Relaxed crystal structures

Ti2SnB (P63/mmc), relaxed in r2SCAN:
{"group": "P6_3/mmc", "cell": {"a": 3.252, "c": 13.961}, "sites": [["Ti", "4f", "1/3", "2/3", 0.5835], ["Sn", "2c", "1/3", "2/3", 0.25], ["B", "2a", 0, 0, 0]]}

TiP (P63/mmc), relaxed in r2SCAN:
{"group": "P6_3/mmc", "cell": {"a": 3.498, "c": 11.678}, "sites": [["Ti", "4f", "1/3", "2/3", 0.6164], ["P", "2c", "1/3", "2/3", 0.25], ["P", "2a", 0, 0, 0]]}

Ti2CSe (P63/mmc), relaxed in r2SCAN:
{"group": "P6_3/mmc", "cell": {"a": 3.264, "c": 11.639}, "sites": [["Ti", "4f", "1/3", "2/3", 0.5932], ["Se", "2c", "1/3", "2/3", 0.25], ["C", "2a", 0, 0, 0]]}

Ti2PN (P63/mmc), relaxed in r2SCAN:
{"group": "P6_3/mmc", "cell": {"a": 3.155, "c": 11.261}, "sites": [["Ti", "4f", "1/3", "2/3", 0.5991], ["P", "2c", "1/3", "2/3", 0.25], ["N", "2a", 0, 0, 0]]}

Ti2TlC (R-3m), relaxed in r2SCAN:
{"group": "R-3m", "cell": {"a": 3.163, "c": 21.144}, "sites": [["Ti", "6c", 0, 0, 0.2814], ["Tl", "3b", 0, 0, 0.5], ["C", "3a", 0, 0, 0]]}

Ti2TlC (P4/nmm), relaxed in r2SCAN:
{"group": "P4/nmm", "origin": 2, "cell": {"a": 3.085, "c": 13.446}, "sites": [["Ti", "2c", 0.25, 0.25, 0.234], ["Ti", "2c", 0.25, 0.25, 0.9258], ["Tl", "2c", 0.25, 0.25, 0.6055], ["C", "2c", 0.25, 0.25, 0.0833]]}
